Ag2AlGaSTe3 (P1)

Ag2AlGaSTe3 was built from Ag2Ga2STe3 (C2; itself a constructed crystal) by replacing 50% of the Ga by Al in an ordered pattern.

The geometry is from HSE06 (VASP, 450 eV cutoff). Values from r2SCAN (VASP) and the machine-learned potential PET-OMAD-S follow a separate relaxation.

Computing times, on virtual CPUs of a shared Intel Xeon server
Method | k-points | One run
HSE06 (VASP) | 2×2×2 | not given
r2SCAN (VASP) | 5×5×5 | not given
rSCAN (GPAW) | 5×5×5 | 4.1 min on 6 CPUs
OFR2 (VASP) | 5×5×5 | not given
PBE0 (VASP) | 3×3×3 | not given
PET-OMAD-S | n/a | under 1 s on 1 CPU
One run is the wall time to compute the 8-atom cell from scratch, at fixed geometry with those k-points, plus any analysis of its bands, orbitals and charges, which differs between methods. Semilocal runs correct the energies, forces and stresses of HSE06 (VASP) for a coarse k-mesh, and a single run's time leaves them out.

Spin-orbit coupling is left out of the properties listed below, though the crystal holds Te. The formation energy's elemental references include the S8 molecule. The HSE06 k-mesh is coarse, which can put its gap about 0.1 eV off.

data_Ag2AlGaSTe3
_symmetry_space_group_name_H-M 'P1'
_symmetry_Int_Tables_number 1
_cell_length_a 6.168
_cell_length_b 6.29
_cell_length_c 7.224
_cell_angle_alpha 115.71
_cell_angle_beta 113.77
_cell_angle_gamma 90
loop_
_atom_site_label
_atom_site_fract_x
_atom_site_fract_y
_atom_site_fract_z
S1 0.4998 0.7326 0.0006
Al1 0.3862 0.6574 0.2334
Ga1 0.6146 0.4167 0.7604
Ag1 0.8425 0.1152 0.2311
Ag2 0.1561 0.8885 0.7732
Te1 0.0015 0.3064 0.0037
Te2 0.2679 0.026 0.4983
Te3 0.7315 0.53 0.4992

Band gap (eV): HSE06 gives 1.78, r2SCAN gives 1.27
Formation energy (eV/atom): HSE06 gives −0.507, r2SCAN gives −0.464, PET-OMAD-S gives −0.327
Volume per atom (Å³): HSE06 gives 28.22, r2SCAN gives 28.06, PET-OMAD-S gives 27.37
Bulk modulus (GPa): HSE06 gives 48, r2SCAN gives 50, PET-OMAD-S gives 49

In HSE06 the gap is direct; the valence edge is mainly Te p and Ag d. PBE0 typically makes a semiconductor's gap 0.5 eV too wide. The hybrid PBE0 in the program VASP disagrees on the band gap, giving 2.36 eV. Local-orbital WC in the program GPAW disagrees on the band gap, giving 0.72 eV.

At 0 K, PBEsol in the program VASP finds no imaginary vibration at the zone centre.